Relaxed structures from a DFT study of a free-standing (011) film of 7 cation layers cut from polar orthorhombic (Pca21) Hf0.5Zr0.5O2; polar axis c, Hf and Zr in alternate planes, bare

They can include metastable forms, forms that only their symmetry keeps from distorting, and reference structures, such as a clean host or a free molecule. Many lattices were held, and may come from another functional. Learned potentials proposed many of the starting structures, and made any amorphous part.

A film (7 Hf, 28 O and 7 Zr atoms), relaxed in r2SCAN+rVV10:
42
Lattice="5.2481 0 0 0.0182 7.1418 0 0 0 25.5" pbc="T T F"
O 4.108 1.642 6.975
O 1.398 1.703 7.038
O 0.988 5.321 7.185
Hf 0.224 0.078 7.342
O 3.682 4.579 7.38
Zr 0.069 3.385 7.477
Hf 2.823 1.645 8.654
O 4.077 6.951 8.746
Zr 2.541 5.301 8.857
O 1.42 0.069 8.955
O 1.637 3.371 9.054
O 4.416 2.849 9.192
O 3.732 5.099 10.554
O 3.24 1.108 10.741
O 1.13 5.361 10.668
Zr 5.047 7.03 10.739
Hf 0.096 3.593 10.862
O 0.662 1.615 11.214
O 4.016 3.366 12.374
Zr 2.435 1.73 12.546
O 1.397 3.61 12.533
Hf 2.733 5.201 12.526
O 4.441 6.456 12.595
O 1.769 6.911 12.928
O 3.758 1.51 14.128
O 1.137 1.802 14.33
Zr 5.042 3.462 14.27
Hf 0.124 7.119 14.345
O 3.268 4.667 14.418
O 0.696 5.159 14.792
O 3.99 6.852 15.847
Hf 2.734 1.573 16.072
O 1.269 0.066 16.171
O 4.433 2.858 16.158
Zr 2.469 5.345 16.395
O 1.787 3.33 16.575
Zr 5.032 7.075 17.74
O 3.219 0.862 17.845
Hf 0.149 3.53 17.771
O 3.897 5.029 17.797
O 1.11 5.372 18.006
O 0.381 1.714 18.525

A film (7 Hf, 28 O and 7 Zr atoms), relaxed in r2SCAN+rVV10:
42
Lattice="5.2481 0 0 0.0182 7.1418 0 0 0 25.5" pbc="T T F"
O 3.72 7.025 7.01
O 1.199 7.071 7.082
O 1.546 3.51 7.245
Zr 2.362 5.418 7.355
Hf 2.486 1.601 7.55
O 4.095 2.801 7.482
Zr 5.005 7.015 8.704
O 3.769 5.165 8.786
Hf 0.047 3.537 8.919
O 1.161 5.412 8.995
O 0.909 1.62 9.089
O 3.343 1.014 9.249
O 4.074 3.314 10.577
O 1.422 3.597 10.708
Hf 2.787 5.246 10.745
O 4.527 6.443 10.828
Zr 2.444 1.802 10.919
O 1.847 6.933 11.276
O 3.768 1.559 12.439
O 1.132 1.806 12.592
Zr 5.056 3.424 12.607
O 3.277 4.63 12.608
Hf 0.106 7.098 12.615
O 0.69 5.153 13.023
O 4.01 6.872 14.175
Hf 2.721 1.646 14.303
O 1.378 0.026 14.374
Zr 2.403 5.315 14.375
O 4.447 2.887 14.494
O 1.764 3.334 14.816
O 3.753 5.047 15.922
O 3.261 1.09 16.194
O 1.197 5.364 16.219
Zr 5.008 6.931 16.198
Hf 0.033 3.545 16.416
O 0.658 1.578 16.647
Hf 2.692 5.204 17.74
Zr 2.327 1.713 17.847
O 3.83 3.284 17.832
O 4.457 6.259 17.925
O 1.362 3.588 18.063
O 2.026 7.001 18.49

A film (7 Hf, 28 O and 7 Zr atoms), relaxed in r2SCAN+rVV10:
42
Lattice="5.2481 0 0 0.0182 7.1418 0 0 0 25" pbc="T T F"
O 1.079 3.31 6.981
O 3.544 3.333 7.047
O 1.108 6.949 6.998
O 3.563 6.929 7.063
Zr 2.241 5.117 7.325
Hf 2.235 1.568 7.357
Hf 4.922 3.341 8.566
Zr 4.942 6.918 8.573
O 0.845 5.106 8.794
O 0.886 1.581 8.872
O 3.564 1.578 8.879
O 3.532 5.114 8.877
O 4.448 3.396 10.636
O 4.432 6.876 10.655
Zr 2.771 1.54 10.811
O 1.857 3.356 10.842
Hf 2.849 5.124 10.844
O 1.834 6.89 10.79
O 1.287 1.534 12.497
O 3.96 1.55 12.471
Zr 0.241 3.343 12.5
O 1.297 5.146 12.503
O 3.97 5.141 12.53
Hf 0.232 6.913 12.501
Hf 2.839 1.547 14.155
O 1.853 3.322 14.16
Zr 2.781 5.127 14.19
O 1.837 6.93 14.208
O 4.435 6.959 14.345
O 4.444 3.301 14.364
O 3.523 1.575 16.122
O 0.895 5.101 16.128
O 3.573 5.113 16.122
O 0.836 1.577 16.207
Hf 4.922 3.346 16.434
Zr 4.941 6.911 16.428
Hf 2.243 5.115 17.644
Zr 2.232 1.567 17.675
O 3.561 6.902 17.937
O 1.079 3.376 18.019
O 3.544 3.353 17.952
O 1.106 6.878 18.003
